Relaxed structures: amorphous Si36Ge14S50

A learned potential made each cell by melting and quenching, and DFT then relaxed it at 0 K.

A cell of the glass, with its volume free (14 Ge, 50 S and 36 Si atoms), relaxed in r2SCAN+rVV10:
100
Lattice="13.6047 0 0 0 13.6047 0 0 0 13.6047" pbc="T T T"
S 2.319 4.741 0.06
Si 9.491 6.07 0.121
S 2.033 8.719 0.102
S 10.142 10.481 0.14
Si 8.323 2.942 0.205
Si 8.075 9.863 0.234
Si 1.598 12.594 0.189
Ge 5.851 3.136 0.362
Si 11.623 7.066 0.403
S 13.039 12.429 0.437
Ge 5.275 13.054 0.735
S 12.645 3.656 0.85
Ge 3.527 11.336 0.891
Si 1.018 3.985 1.534
Ge 4.119 4.675 1.46
Si 10.931 9.049 1.53
Si 6.463 7.192 1.781
S 4.381 6.905 1.898
Si 12.351 5.466 1.997
S 9.155 2.974 2.15
S 1.883 2.092 2.188
Si 9.17 5.127 2.277
Si 7.492 9.239 2.384
Si 12.752 11.874 2.462
S 12.64 9.733 2.631
S 5.798 2.269 2.827
Si 5.674 0.118 2.965
S 0.64 5.491 3.019
S 9.434 8.502 3.009
S 7.253 5.643 3.081
Si 4.053 11.222 3.198
S 11.179 12.971 3.422
Ge 3.675 3.2 3.532
S 10.885 5.4 3.548
S 0.768 12.519 3.643
Si 6.349 10.765 3.743
S 7.39 12.681 3.729
S 2.693 9.812 4.055
S 3.971 13.198 4.138
Si 12.811 13.556 4.67
S 13.008 2.054 4.89
S 9.532 10.649 5.63
Si 5.868 9.989 5.92
Si 3.557 9.453 5.953
S 9.808 7.243 6.202
S 3.401 7.325 6.154
S 6.719 8.121 6.497
S 12.964 13.002 6.728
Si 0.065 1.408 6.836
S 10.644 4.139 6.996
Si 10.255 9.165 6.982
S 2.159 1.772 7.104
S 6.367 11.567 7.261
S 12.363 9.235 7.382
Si 8.506 11.306 7.4
Si 4.962 7.594 7.592
S 2.62 10.343 7.664
S 1.385 5.06 7.774
Si 10.593 6.114 7.823
S 7.54 3.101 7.973
S 9.225 13.134 8.066
S 5.382 5.686 8.429
S 12.947 2.429 8.532
Si 1.368 3.076 8.624
Si 9.442 3.747 8.714
Si 12.305 7.539 8.713
S 9.056 9.68 8.691
Si 3.831 9.139 9.012
S 4.98 1.44 9.131
Si 0.701 6.381 9.312
S 9.349 5.715 9.514
Si 6.673 2.514 9.808
S 10.246 2.334 10.072
Si 2.456 7.662 10.219
Ge 9.181 12.397 10.286
S 3.293 12.382 10.401
S 2.256 2.982 10.501
Si 5.537 6.018 10.512
S 11.393 8.247 10.563
S 0.083 0.075 10.658
Ge 6.607 12.095 10.704
Ge 8.439 1.144 10.778
S 0.437 10.483 10.809
Si 4.893 0.228 10.896
S 6.939 7.554 11.012
Ge 4.611 10.416 10.969
S 13.43 5.457 11.086
S 6.165 4.086 11.268
S 3.698 6.413 11.477
Si 1.338 12.271 11.504
Ge 0.388 2.174 11.763
Si 1.125 8.71 11.839
Si 12.788 7.351 11.923
S 9.396 4.292 12.531
Si 4.535 1.278 13.025
S 8.654 0.98 13.072
Ge 6.885 11.806 13.069
Ge 7.594 7.537 13.215
Ge 4.319 9.316 13.306
Ge 2.139 1.328 13.521

A cell of the glass, with its volume free (14 Ge, 50 S and 36 Si atoms), relaxed in r2SCAN+rVV10:
100
Lattice="13.535 0 0 0 13.535 0 0 0 13.535" pbc="T T T"
S 5.931 5.24 0.046
S 7.46 11.183 0.178
Ge 3.474 9.927 0.386
Si 3.964 4.572 0.458
Si 9.663 2.411 0.798
S 0.468 2.637 0.854
Si 12.319 12.978 1.027
Si 5.826 10.177 1.114
Si 3.311 7.592 1.236
Ge 13.361 10.787 1.224
S 6.793 8.279 1.322
S 6.529 0.671 1.474
Si 7.968 12.624 1.718
S 2.422 13.338 1.716
Ge 10.155 0.213 1.752
S 9.123 6.085 1.916
S 12.499 6.292 1.906
Si 2.065 11.204 1.882
Si 0.502 0.793 1.968
S 10.343 9.154 2.208
Si 5.35 7.177 2.441
S 3.845 3.984 2.506
Si 9.295 4.022 2.52
Si 10.732 7.138 2.814
S 1.97 7.888 2.935
S 5.329 11.244 2.914
S 7.262 3.5 3.007
Si 5.679 4.939 3.207
Ge 12.252 9.886 3.192
Si 0.31 6.6 3.525
S 10.69 3.639 4.043
Si 8.369 11.91 4.008
Ge 0.649 2 4.111
Ge 1.964 10.029 4.051
Si 10.432 13.014 4.062
S 12.257 11.912 4.23
Si 4.364 9.916 4.346
S 5.156 7.926 4.432
S 8.092 9.879 4.606
Ge 0.813 4.551 4.691
S 2.575 1.198 4.944
Si 12.789 8.209 4.898
S 10.892 7.146 4.958
Si 5.157 4.593 5.485
S 5.711 2.51 5.7
S 7.401 12.85 5.705
S 12.941 0.996 5.85
Ge 10.556 0.949 5.995
Ge 9.303 3.169 5.962
Si 2.856 4.561 5.99
S 4.812 10.722 6.246
Si 6.965 10.794 6.173
Si 12.822 4.648 6.618
Si 2.429 2.378 6.732
S 2.436 8.116 6.943
Si 0.411 8.913 6.937
S 6.196 5.768 6.983
S 0.826 11.041 6.953
S 10.96 9.943 7.25
Ge 0.146 2.555 7.385
Si 2.3 6.08 7.652
Si 5.295 2.402 7.778
Ge 10.831 4.112 7.826
S 7.358 9.753 7.979
S 9.69 6.51 8.133
Ge 11.014 13.084 8.067
S 0.257 5.776 8.246
S 3.492 1.42 8.311
Si 5.259 4.641 8.546
Si 9.379 10.254 8.541
Si 13.139 11.904 8.487
S 6.896 1.223 8.589
Si 13.019 8.444 9.049
S 9.227 12.278 9.126
S 3.548 5.643 9.375
Si 13.213 1.561 9.466
S 0.887 13.306 9.471
S 11.162 1.226 9.636
Si 10.89 7.653 9.553
S 8.727 3.643 9.858
Si 9.221 5.66 10.116
S 12.857 10.44 10.129
S 9.61 9.142 10.371
Ge 6.673 4.44 10.457
S 0.941 7.711 10.499
Ge 6.197 1.111 10.739
S 0.341 2.88 11.009
S 7.472 6.493 10.967
S 11.021 6.18 11.115
Si 0.895 9.552 11.545
S 8.118 0.527 11.751
S 2.795 10.447 11.769
Si 5.956 3.327 12.508
S 12.715 13.478 12.513
Si 12.827 2.065 12.689
S 3.851 2.895 12.697
S 10.958 3.106 12.744
S 13.188 9.156 13.194
Si 7.545 1.746 13.427
S 2.515 6.079 13.492

A cell of the glass, with its volume free (14 Ge, 50 S and 36 Si atoms), relaxed in r2SCAN+rVV10:
100
Lattice="13.8903 0 0 0 13.8903 0 0 0 13.8903" pbc="T T T"
Si 11.456 8.69 0.024
S 10.333 2.203 0.124
Si 3.168 12.326 0.144
S 6.78 2.516 0.437
Ge 3.148 6.43 0.767
S 1.422 11.342 0.802
S 8.588 5.246 0.944
S 4.903 11.403 1.003
Si 8.695 3.097 1.105
Si 6.092 13.11 1.646
S 11.085 8.894 2.135
S 13.776 0.356 2.343
S 7.97 12.421 2.455
Si 1.053 12.441 2.597
S 0.463 7.478 2.932
S 1.851 3.075 3.003
Si 8.201 4.969 2.993
S 8.911 2.957 3.222
Ge 4.895 0.466 3.332
S 6.115 5.286 3.435
Si 12.821 8.918 3.403
Si 1.14 1.221 3.845
Si 2.744 13.432 3.861
Si 13.762 11.004 4.035
S 6.945 9.627 4.357
Si 7.377 11.663 4.371
S 9.013 6.231 4.513
S 2.95 6.004 4.744
S 12.112 12.105 4.844
Si 2.002 4.092 4.87
Si 0.902 6.652 4.908
Si 7.066 5.758 5.27
S 11.981 8.349 5.298
Ge 5.734 13.139 5.302
S 0.035 4.749 5.356
S 0.004 1.421 5.683
S 3.248 10.215 5.67
S 9.04 11.848 5.809
Si 3.52 12.35 5.799
Si 1.109 10.367 5.919
S 3.154 2.815 6.177
Si 0.022 8.316 6.332
S 7.033 4.057 6.539
Ge 8.033 9.311 6.489
S 6.24 7.217 6.598
Si 12.241 12.291 7.012
Ge 10.312 0.104 7.088
S 6.703 0.216 7.083
Si 1.629 1.607 7.095
Ge 11.065 4.691 7.221
Si 7.776 12.336 7.568
Si 0.57 11.84 7.681
Si 2.405 13.335 7.651
S 6.61 10.645 7.914
Si 6.344 5.478 7.962
S 10.08 6.782 8.217
Ge 11.239 10.303 8.167
S 9.896 2.935 8.318
S 4.327 5.044 8.458
Ge 13.082 8.551 8.55
S 12.927 5.032 8.68
S 0.737 2.436 8.812
S 9.267 12.898 8.933
Si 11.939 6.696 9.422
S 3.587 13.428 9.437
Si 0.259 10.391 9.522
Ge 4.639 1.766 9.674
Si 7.605 5.638 9.95
Si 9.139 3.809 10.078
Ge 8.839 7.734 10.126
S 4.209 8.053 10.092
S 12.282 11.365 10.31
Ge 2.357 2.758 10.407
Si 4.393 5.929 10.402
S 11.165 0.862 10.947
S 8.065 2.201 11.041
S 1.038 6.685 10.969
S 1.827 10.263 10.977
S 0.531 13.563 11.141
Si 2.432 5.051 11.319
Si 2.488 8.22 11.332
Si 10.641 6.541 11.37
S 10.641 4.39 11.455
S 6.098 5.283 11.491
Ge 4.205 12.318 11.763
Ge 5.114 0.745 11.989
Si 1.448 1.345 12.158
Si 9.523 1.25 12.245
Si 12.752 0.333 12.254
Si 11.931 10.935 12.43
S 10.082 9.983 12.876
S 8.545 13.392 12.959
S 13.279 9.453 13.136
S 13.587 2.051 13.189
S 2.637 4.594 13.397
S 11.3 6.662 13.436
S 3.083 8.317 13.376
Ge 3.285 0.738 13.591
S 12.03 12.717 13.607
Si 6.763 0.467 13.658

A cell of the glass, with its volume free (14 Ge, 50 S and 36 Si atoms), relaxed in r2SCAN+rVV10:
100
Lattice="13.7181 0 0 0 13.7181 0 0 0 13.7181" pbc="T T T"
S 2.468 8.505 0.028
S 5.537 1.168 0.089
S 7.316 12.293 0.115
Si 4.678 3.082 0.225
Si 7.512 10.207 0.493
S 9.178 1.573 0.578
S 2.611 2.755 1.113
S 5.587 9.411 1.065
Si 1.813 0.641 1.273
S 13.074 4.221 1.405
S 3.314 12.9 1.497
Si 11.075 1.228 1.639
S 10.644 11.387 1.557
S 10.142 7.956 1.81
S 5.435 4.115 1.914
Si 9.181 9.886 2.118
Si 11.682 3.273 2.694
Si 3.729 3.382 2.938
Si 10.32 13.086 2.859
S 0.871 0.569 3.187
S 10.007 4.482 3.298
Si 2.163 12.568 3.26
S 8.233 13.383 3.261
S 1.008 10.794 3.392
S 2.484 4.89 3.668
S 3.779 8.693 4.169
S 8.503 9.96 4.164
S 4.26 1.85 4.294
S 12.707 3.193 4.554
Si 2.557 10.313 4.766
Si 8.834 12.016 4.767
S 3.553 12.235 4.841
S 10.938 12.45 4.814
Si 11.167 4.596 5.093
S 5.469 5.726 5.379
Si 3.455 5.013 5.567
S 11.792 6.532 5.729
Si 3.862 2.784 6.221
Si 3.355 8.141 6.189
S 2.168 6.418 6.504
S 7.731 12.598 6.495
S 1.971 9.684 6.701
S 10.348 3.85 6.908
S 5.769 2.652 7.256
Si 5.691 6.351 7.435
S 5.095 8.392 7.404
S 9.501 9.952 7.357
Ge 13.565 13.179 7.384
S 0.218 1.985 7.508
Ge 2.451 1.449 7.599
Ge 2.491 12.688 7.65
Ge 11.497 5.574 7.809
S 7.72 5.972 7.851
Si 9.073 11.947 8.028
S 12.677 10.052 8.305
S 10.871 13.163 8.301
S 13.623 5.224 8.558
Ge 4.775 12.887 8.818
S 4.347 5.512 8.858
Si 10.742 9.367 8.988
Si 5.087 3.522 9.095
Si 13.564 3.224 9.324
Ge 10.536 7.081 9.575
S 6.679 10.111 9.635
S 0.681 12.861 9.606
Si 3.16 2.333 9.667
Ge 11.282 3.024 9.712
S 8.494 1.345 9.766
Si 8.175 6.546 9.903
Ge 4.213 10.598 9.888
Si 10.583 0.783 10.025
Si 13.548 10.917 10.053
Si 8.147 11.646 10.133
S 1.37 9.543 10.6
S 3.886 0.533 10.738
S 1.534 3.172 10.718
Si 6.965 8.328 10.9
Ge 9.994 10.376 11.032
Ge 6.405 3.381 11.1
Si 7.681 13.672 11.189
Ge 8.478 4.726 11.613
S 5.047 7.75 11.65
Si 5.769 1.14 11.686
Si 12.062 11.252 11.847
Ge 10.937 4.07 11.893
Ge 11.408 6.527 11.873
S 4.312 11.235 12.127
Si 11.155 13.408 12.117
S 4.555 4.28 12.263
S 13.628 6.827 12.398
Si 0.701 8.818 12.497
Ge 8.567 9.033 12.456
Si 4.358 9.327 12.979
Si 12.817 3.436 13.108
Si 8.991 13.504 13.102
S 0.676 0.159 13.324
Si 12.428 1.15 13.451
Si 9.665 7.267 13.514
S 13.056 10.202 13.458
S 8.164 5.729 13.67

A cell of the glass, with its volume free (14 Ge, 50 S and 36 Si atoms), relaxed in r2SCAN+rVV10:
100
Lattice="13.4404 0 0 0 13.4404 0 0 0 13.4404" pbc="T T T"
Ge 5.127 0.875 0.009
Si 9.393 2.405 0.171
S 9.163 12.14 0.334
S 12.958 0.138 0.668
Si 1.075 10.436 0.873
Si 4.334 6.623 1.039
S 8.787 4.256 1.053
Si 3.636 2.554 1.155
Si 0.839 8.133 1.216
S 1.514 2.832 1.36
Ge 12.494 11.563 1.693
S 6.506 0.068 1.755
S 12.289 4.443 1.752
Si 3.036 11.442 1.765
Ge 6.306 8.941 1.864
S 9.781 1.291 1.963
Ge 6.574 6.516 2.137
Si 0.612 1.085 2.212
S 12.424 7.915 2.306
Si 2.617 7.353 2.508
Si 9.318 3.196 2.819
Si 12.901 5.996 3.078
Ge 4.852 10.5 3.132
Si 2.263 13.166 3.175
Ge 4.756 3.067 3.277
Si 11.446 3.7 3.587
S 1.544 5.826 3.623
Si 5.827 12.77 3.649
Si 12.764 1.755 4.091
S 7.665 3.285 4.148
Ge 4.112 0.885 4.242
Si 3.872 8.532 4.155
S 9.225 11.666 4.188
S 0.751 9.876 4.283
Ge 5.482 6.757 4.421
S 8.57 8.275 4.548
Ge 4.066 4.776 4.842
S 11.765 5.441 4.799
Si 1.336 11.837 4.857
Ge 12.555 12.921 4.986
S 1.086 2.461 5.131
Si 7.74 12.965 5.098
Si 8.294 1.849 5.604
Si 9.337 9.998 5.573
Si 2.311 9.293 5.677
Si 7.07 7.675 5.997
S 11.288 9.368 6.194
S 2.926 11.303 6.217
S 10.267 2.401 6.321
S 4.184 0.868 6.523
S 6.043 9.414 6.719
S 11.266 12.786 6.819
S 4.553 4.499 7.046
S 1.757 7.869 7.108
S 7.372 12.547 7.188
Si 1.229 2.663 7.264
Si 7.825 10.492 7.283
S 7.238 2.339 7.401
Si 3.543 2.686 7.436
S 8.088 6.684 7.642
S 13.436 4.357 7.712
Si 11.809 10.889 7.65
S 0.386 11.027 8.148
Si 9.209 2.373 8.187
S 0.707 0.925 8.394
Ge 1.692 9.216 9.074
S 9.792 0.722 9.407
Si 7.354 7.717 9.425
Si 8.438 9.816 9.444
S 3.816 2.317 9.533
S 5.215 7.643 9.482
S 9.435 3.933 9.595
Si 0.339 5.174 9.643
S 11.989 6.42 9.67
Ge 10.842 10.106 9.704
Si 2.364 0.782 9.753
Ge 12.765 8.469 9.77
S 3.299 12.278 9.866
S 2.178 6.207 10.008
S 7.693 11.293 10.775
Si 9.608 2.227 10.887
S 11.521 11.678 11.214
Si 5.566 6.644 11.349
S 7.72 6.766 11.315
S 0.41 3.938 11.364
S 1.55 0.809 11.731
S 5.281 4.571 11.678
Si 2.413 12.315 11.8
Si 1.772 5.496 12.036
S 7.934 1.871 12.164
S 1.286 10.564 12.153
S 11.11 2.433 12.359
S 4.184 7.743 12.605
Si 8.315 10.53 12.706
S 0.382 6.917 12.928
S 9.936 9.133 12.889
Si 10.93 11.046 13.208
Ge 3.71 4.615 13.306
S 6.432 9.861 13.27
S 3.94 12.209 13.346

A cell of the glass, with its volume free (14 Ge, 50 S and 36 Si atoms), relaxed in r2SCAN+rVV10:
100
Lattice="13.5365 0 0 0 13.5365 0 0 0 13.5365" pbc="T T T"
Si 10.097 0.316 0.148
Si 6.935 12.337 0.226
S 8.634 4.897 0.268
S 1.788 2.656 0.415
Si 4.858 6.451 0.541
Ge 12.445 0.391 0.751
Si 1.956 4.764 0.861
Si 6.533 9.251 1.078
Ge 11.224 8.91 1.219
Ge 0.217 8.601 1.278
Si 0.971 10.816 1.625
Si 7.521 1.969 1.692
S 3.925 4.93 1.707
Si 12.032 4.755 1.821
S 5.053 7.995 1.984
Si 6.314 0.027 2.146
S 9.623 1.465 2.165
Ge 9.818 10.857 2.277
S 2.985 11.218 2.313
S 4.425 1.091 2.405
Si 8.621 4.732 2.399
Si 10.976 6.874 2.497
Si 0.623 4.959 2.74
S 7.711 9.841 2.691
Si 10.462 3.409 2.83
S 6.879 3.615 2.917
Si 12.862 13.24 3.047
Si 0.405 7.212 3.22
S 13.09 11.149 3.192
S 8.971 6.592 3.347
S 1.277 0.464 3.844
Si 2.723 12.369 4.1
S 6.459 12.616 4.072
Ge 1.744 3.483 4.348
S 12.126 7.399 4.311
S 2.294 7.642 4.274
Si 4.672 0.209 4.36
S 11.537 0.186 4.566
Si 10.862 3.123 5.109
S 9.042 1.967 5.367
Ge 2.734 5.531 5.515
Ge 13.264 2.716 5.714
S 4.946 5.787 5.74
S 4.949 1.686 5.893
Ge 13.443 0.221 6.015
Si 2.439 11.234 6.13
S 4.022 9.72 6.226
S 10.508 4.907 6.294
Si 2.26 8.513 6.282
S 0.764 9.94 6.604
S 7.865 10.289 6.975
S 2.809 12.868 7.352
Si 8.853 2.059 7.455
S 2.237 6.841 7.589
S 0.042 3.88 7.654
Ge 5.702 0.763 7.889
Si 11.506 3.956 7.92
Ge 4.745 6.538 7.914
S 7.78 3.847 7.989
S 7.909 0.256 8.06
S 10.831 1.928 8.274
S 9.108 7.431 8.322
Ge 6.09 10.771 8.259
S 4.175 4.134 8.657
Si 8.608 9.447 8.809
Ge 6.104 2.864 9.09
Ge 4.328 12.54 9.103
S 12.402 8.161 9.251
S 10.097 10.797 9.583
S 2.553 1.612 9.687
Si 10.716 6.916 9.651
S 0.477 12.464 9.718
S 11.037 4.836 9.77
S 6.831 9.636 10.028
Si 3.11 3.557 10.47
Si 11.678 9.743 10.578
S 1.465 4.871 10.701
Si 1.186 0.533 10.954
S 6.97 5.529 11.105
S 13.058 1.827 11.274
Si 13.508 11.051 11.256
Si 6.356 3.505 11.407
S 1.475 9.498 11.441
S 10.115 6.969 11.679
S 9.565 1.784 12.177
S 4.352 3.367 12.183
S 6.284 0.263 12.271
S 3.78 7.093 12.321
Si 1.881 6.096 12.444
Si 11.534 8.349 12.439
Si 0.369 7.925 12.517
S 2.143 13.219 12.651
Si 7.516 1.961 12.817
S 7.684 8.212 13.122
Si 7.035 6.194 13.165
Si 13.303 2.43 13.329
S 12.219 4.295 13.252
Si 0.33 12.218 13.32
Ge 9.234 11.678 13.444
S 5.518 10.752 13.466
